Relaxed surfaces of Ca3Ga3Si2SbO14 (P321)

Miller indices refer to the conventional cell with roughly a = 8.1 Å, c = 5.0 Å. A slab's termination, or an adsorbate's site, needn't be the most stable one. Unless it was free, the lattice is the bulk crystal's, which may come from another functional.

A (10-10) slab (6 Ca, 6 Ga, 28 O, 2 Sb and 4 Si atoms), relaxed in r2SCAN:
46
Lattice="4.9935 0 0 0 8.0988 0 0 0 29.384" pbc="T T F"
O 2.88 7.019 7.682
Ca 4.853 6.296 8.415
O 3.111 1.449 8.676
Si 2.509 8.036 8.846
O 0.971 8.027 9.306
O 3.774 4.279 9.522
Ga 2.699 2.798 9.742
O 1.12 5.372 10.213
O 3.38 7.425 10.195
O 1.046 2.606 10.496
Sb 4.953 4.111 11.104
Ca 0.015 0.577 11.248
Ga 2.451 6.185 11.165
O 3.623 2.585 11.563
O 3.74 5.284 12.132
O 1.495 7.169 12.43
O 1.034 4.185 12.757
Ga 2.428 3.022 12.928
O 1.534 1.463 13.425
Si 2.224 8.075 13.591
O 3.82 8.085 13.569
Ca 4.981 5.811 14.103
O 3.44 3.409 14.417
O 1.553 7.458 14.967
Ca 0.012 1.761 15.281
O 1.173 4.035 15.815
Si 2.769 4.025 15.793
O 3.459 5.513 15.959
Ga 2.566 7.071 16.456
O 3.959 0.135 16.627
O 3.499 3.12 16.954
O 1.254 1.235 17.252
O 1.37 6.634 17.821
Ca 4.979 4.626 18.136
Ga 2.543 2.135 18.219
Sb 0.041 0.062 18.28
O 3.948 6.655 18.888
O 3.874 1.323 19.171
O 1.613 3.376 19.189
Ga 2.295 6.847 19.642
O 1.22 0.229 19.862
O 4.023 3.978 20.078
Si 2.485 3.987 20.538
O 1.882 5.498 20.708
Ca 0.141 2.247 20.969
O 2.114 2.97 21.702

A (11-21) slab (12 Ca, 12 Ga, 56 O, 4 Sb and 8 Si atoms), relaxed in r2SCAN with the first 37 atoms held:
92
Lattice="9.5145 0 0 -0.8261 9.4786 0 0 0 27.4464" pbc="T T F"
O 8.24 4.048 11.435
O 0.559 2.229 11.561
Si 4.059 0.968 11.662
Ca 7.218 1.922 11.74
Ca 1.288 7.358 11.74
O 5.668 5.294 11.821
O 8.509 6.941 12.175
Ga 7.425 5.471 12.305
Ga 4.806 7.872 12.305
O 1.195 4.764 12.361
O 5.125 0.152 12.613
Ca 3.772 4.115 12.618
O 3.153 1.821 12.739
O 0.22 9.168 12.838
O 3.317 6.941 12.907
Ga 1.357 1.481 13.061
Sb 7.862 8.577 13.081
O 6.176 7.628 13.495
O 8.228 0.938 13.646
O 5.841 2.912 13.8
O 7.608 4.978 14.085
O 0.995 2.537 14.512
Si 2.977 6.708 14.5
O 1.346 6.907 14.581
O 3.18 5.088 14.706
Si 6.68 3.827 14.807
Ca 4.734 0.739 14.885
Ca 0.325 4.781 14.885
O 8.288 8.153 14.966
O 2.441 0.322 15.32
Ga 8.253 1.252 15.45
O 3.816 7.623 15.507
Ga 0.531 8.331 15.45
O 7.746 3.011 15.758
Ca 6.392 6.974 15.763
O 5.774 4.68 15.884
O 3.667 2.549 15.983
O -0.283 6.4 7.807
O 1.39 8.748 7.906
O 5.376 1.296 8.197
O 3.943 5.998 8.385
Si 6.898 0.985 8.516
O 6.359 8.917 8.496
Si 0.555 7.511 8.561
O 2.858 3.015 8.652
Ca 8.174 4.641 8.721
Ca 3.426 8.268 8.715
O 7.972 2.016 8.981
Ga 4.581 2.778 9.119
O 5.876 4.068 9.092
Ga 2.388 4.906 9.164
Ca 1.51 1.087 9.275
O 1.675 6.723 9.537
O 0.697 4.154 9.741
O 6.975 6.35 9.678
O -0.361 8.412 9.661
Sb 5.131 5.696 9.922
Ga 7.372 8.109 9.862
O 4.707 7.561 10.524
O 3.539 4.748 10.602
O 3.179 0.065 10.674
O 4.985 2.054 10.861
Si 0.379 3.856 11.313
O 7.017 9.157 11.374
O 6.732 0.34 16.032
Ga 3.983 4.37 16.144
Sb 1.725 1.968 16.222
O 0.076 1.032 16.659
O 1.465 3.814 16.867
O 8.352 5.849 17.128
O 0.622 7.938 17.295
Si 6.496 0.08 17.63
O 3.788 5.476 17.583
O 4.856 0.253 17.816
Ca 2.982 7.588 17.802
O 5.872 7.943 17.791
Ga 4.023 1.859 17.991
O 2.284 1.423 18.075
Ca 7.579 3.53 18.087
Si -0.26 6.773 18.094
O 7.376 1.026 18.544
O 5.117 3.145 18.54
Ga 1.283 4.158 18.78
O 0.965 5.983 18.837
Ca 0.076 0.804 18.921
O -0.038 3.02 19.187
Ga 6.489 6.956 19.226
O 8.25 7.574 19.195
Sb 4.484 4.885 19.281
O 6.452 5.112 19.339
O 2.864 4.07 19.865
O 4.611 6.764 19.861

A (20-21) slab (12 Ca, 12 Ga, 56 O, 4 Sb and 8 Si atoms), relaxed in r2SCAN with the first 40 atoms held:
92
Lattice="8.0988 0 0 4.0494 12.2039 0 0 0 27.888" pbc="T T F"
Sb 4.049 0.055 11.637
Ca 7.503 0.055 11.637
Ga 5.075 3.12 11.618
Ga 9.124 9.195 11.655
O 5.529 1.357 11.816
O 6.609 4.154 11.772
O 6.838 10.74 11.768
Si 4.049 8.673 11.975
Ca 2.323 5.861 12.059
O 3.83 4.096 12.54
O 8.925 3.493 12.713
O 4.714 7.339 12.672
O 4.049 9.981 12.893
Ga 1.998 2.099 13.072
O 8.099 6.42 13.25
O 0.826 0.705 13.43
O 8.763 9.062 13.471
O 3.83 0.102 13.603
Ca 6.372 10.54 14.084
Si 8.099 7.728 14.168
O 5.529 2.841 14.327
O 6.609 0.044 14.371
O 2.789 5.662 14.375
Ga 5.075 1.078 14.525
Sb 4.049 4.142 14.506
Ca 7.503 4.142 14.506
Ga 5.075 7.206 14.488
O 2.789 2.622 14.638
O 6.609 8.24 14.642
O 5.529 5.443 14.686
Si 8.099 0.556 14.845
Ca 10.421 9.947 14.929
O 3.83 8.182 15.41
O 4.714 11.425 15.542
O 8.925 7.579 15.583
O 8.099 1.863 15.763
Ga 10.097 6.185 15.941
O 8.099 10.507 16.12
O 4.714 0.945 16.341
O 8.925 4.791 16.299
O 5.229 4.214 7.537
O 0.595 0.842 7.743
O 8.065 4.13 7.875
O 4.323 10.179 8.023
Ca 6.77 2.417 8.292
Si 4.085 11.706 8.436
O 9.751 6.793 8.567
O 2.797 4.043 8.748
Ga 9.329 5.018 8.735
Sb 8.232 8.162 8.69
O 9.749 9.38 8.683
O 10.593 12.119 8.736
Ca 3.619 8.135 8.762
Si 4.402 4.453 8.907
O 7.323 10.032 8.883
Ga 9.124 11.077 9.1
Ca 2.069 1.709 9.259
O 4.598 5.9 9.645
O 3.899 0.193 9.668
O 4.944 3.184 9.808
O 4.87 11.757 9.958
Ga 5.991 10.304 10.134
O 8.117 2.337 10.408
O 8.789 4.991 10.59
O 4.962 8.814 10.593
O 8.011 8.067 10.667
O 9.552 10.909 11.188
Si 8.107 3.669 11.295
Ca 6.408 6.431 11.265
O 2.798 1.586 11.529
O 10.677 8.167 11.459
O 3.858 4.123 16.481
Ca 2.08 2.562 16.893
O 10.553 9.546 17.023
Ga 4.996 5.389 17.144
Si 8.145 11.803 17.092
O 6.475 4.297 17.327
Ca 7.527 8.307 17.325
O 3.06 6.531 17.42
Ga 5.152 11.354 17.377
O 2.597 0.198 17.512
O 5.53 7.072 17.466
Sb 3.948 8.326 17.466
O 5.502 9.575 17.484
Ca 6.806 1.889 17.697
Si 8.052 4.739 17.743
O 11.787 12.032 18.238
O 8.097 6.227 18.306
O 8.561 3.327 18.361
Ga 10.617 10.611 18.539
O 9.006 11.509 18.466
O 3.407 9.087 19.246

A (21-31) slab (15 Ca, 15 Ga, 70 O, 5 Sb and 10 Si atoms), relaxed in r2SCAN with the first 46 atoms held:
115
Lattice="9.5145 0 0 1.7946 12.7323 0 0 0 27.8425" pbc="T T F"
O 3.153 4.011 11.668
Ca 3.908 12.677 11.674
O 5.125 2.363 11.959
Ga 5.632 0.582 12.095
Ga 1.357 3.76 12.064
O 7.608 7.403 12.193
Si 2.977 9.181 12.168
O 1.346 9.394 12.197
O 11.13 12.381 12.198
O 1.047 1.97 12.291
O 8.288 10.697 12.262
O 5.841 5.331 12.428
Sb 8.688 1.458 12.672
Ga 10.046 10.988 12.688
O 8.228 3.38 12.765
O 3.18 7.663 12.768
O 3.816 10.317 12.917
O 5.938 12.561 12.908
Ca 9.839 7.409 13.017
O 0.995 5.143 13.209
Si 6.68 6.466 13.177
O 7.003 0.639 13.308
Ca 6.392 9.751 13.326
Ca 4.734 3.492 14.015
O 5.774 7.558 14.01
O 7.746 5.91 14.3
Ga 8.253 4.13 14.436
Ga 3.978 7.308 14.406
O 2.172 0.21 14.538
O 2.441 3.196 14.54
O 10.229 10.95 14.534
Si 5.598 12.729 14.509
O 9.114 1.512 14.604
O 3.667 5.517 14.632
O 8.462 8.878 14.769
Ga 1.357 1.804 15.029
Sb 1.795 5.005 15.014
O 1.335 6.927 15.107
O 5.8 11.21 15.109
O 6.764 3.376 15.25
O 4.642 1.132 15.259
Ca 2.945 10.956 15.358
Si 9.3 10.013 15.518
O 9.623 4.187 15.65
O 3.616 8.69 15.551
Ca 7.218 0.566 15.668
O 2.207 0.248 7.599
O 2.336 10.673 8.122
O 0.778 4.64 8.179
Si 3.17 11.951 8.529
Ca 4.13 0.022 8.664
Ca 1.396 2.535 8.71
O 6.569 10.498 8.769
O 0.469 0.402 9.372
Ca 1.314 9.06 9.364
Si 9.912 5.377 9.548
O 4.264 11.471 9.721
O 8.282 5.843 9.761
O 5.62 7.682 9.819
Ga 5.049 9.585 9.824
O 9.61 11.103 9.826
O 5.032 4.048 9.902
O 3.295 1.881 10.008
O 8.548 8.8 9.958
Ga 8.413 0.008 10.109
O 1.396 6.562 10.083
Ga 7.389 7.406 10.248
Sb 7.757 10.564 10.326
O 7.44 12.561 10.423
O 9.902 4.014 10.545
O 3.349 8.994 10.566
Ca 3.893 6.231 10.695
Si 4.146 3.037 10.777
Ca 7.148 4.004 10.787
O 7.871 1.565 10.866
O 6.129 9.989 11.247
Ca 7.413 6.95 16.365
O 8.407 11.1 16.412
O 10.426 9.474 16.586
Ga 6.625 10.837 16.681
Si 6.467 3.602 16.839
Ga 1.289 7.672 16.81
O 2.261 4.839 16.942
O 1.543 1.657 16.95
O 4.843 3.898 16.99
Ga 3.918 5.528 17.049
O 5.188 6.795 16.989
O 6.302 9.107 17.139
O 10.823 12.571 17.118
Ca 3.94 1.81 17.417
O 6.546 2.029 17.375
Sb 4.317 8.547 17.432
O 7.4 4.683 17.485
O 9.35 6.833 17.495
O 3.71 10.453 17.553
O 2.823 7.361 17.789
Si 0.458 0.859 17.93
O 6.067 12.152 17.91
Ca 9.605 4.419 18.085
Ca 10.054 10.561 18.622
O 9.019 2.001 18.715
Ga 4.352 11.478 18.946
Ga 7.262 1.482 18.983
O 1.358 0.087 19.055
Si 9.237 7.146 19.194
Ga 6.684 8.834 19.189
O 7.584 7.339 19.304
O 4.869 8.862 19.298
O 9.997 8.546 19.357
O 7.678 10.358 19.37
O 5.36 1.396 19.609
O 9.061 12.461 19.569
Sb 7.108 12.183 19.663
O 9.698 5.764 19.803
O 5.43 11.705 20.448
